Relaxed structures from a DFT study of a free-standing (100) film of 6 cation layers cut from rutile (P42/mnm) SnO2; 2×1 cell, with 2 HCl taken up on each face per 30 Å² cell

They can include metastable forms, forms that only their symmetry keeps from distorting, and reference structures, such as a clean host or a free molecule. Many lattices were held, and may come from another functional. Learned potentials proposed many of the starting structures, and made any amorphous part.

A film (4 Cl, 4 H, 24 O and 12 Sn atoms), relaxed in r2SCAN+rVV10:
44
Lattice="6.4011 0 0 0 4.7479 0 0 0 29.8" pbc="T T F"
Cl -0.001 1.38 6.995
Cl 3.2 1.38 6.995
H 1.6 2.873 7.69
H 4.801 2.873 7.69
O 1.6 3.725 8.169
O 4.801 3.725 8.169
Sn 0 0.003 8.946
Sn 3.2 0.003 8.946
O 1.6 0.953 9.838
O 4.801 0.953 9.838
O 0 3.334 10.446
O 3.201 3.334 10.446
Sn 1.6 2.384 11.332
Sn 4.801 2.384 11.332
O 0 1.433 12.23
O 3.201 1.433 12.23
O 1.601 3.811 12.81
O 4.801 3.811 12.81
Sn 0 0.005 13.711
Sn 3.201 0.005 13.711
O 1.601 0.945 14.616
O 4.801 0.945 14.616
O 0.001 3.319 15.184
O 3.201 3.319 15.184
Sn 1.601 2.379 16.089
Sn 4.801 2.379 16.089
O 0.001 1.437 16.99
O 3.201 1.437 16.99
O 1.601 3.807 17.57
O 4.802 3.807 17.57
Sn 0.001 0.01 18.468
Sn 3.201 0.01 18.468
O 1.601 0.96 19.354
O 4.802 0.96 19.354
O 0.001 3.327 19.963
O 3.202 3.327 19.963
Sn 1.601 2.377 20.854
Sn 4.802 2.377 20.854
O 0.001 1.351 21.631
O 3.202 1.351 21.631
H 0.001 0.499 22.109
H 3.202 0.499 22.109
Cl 1.602 3.754 22.805
Cl 4.802 3.755 22.805
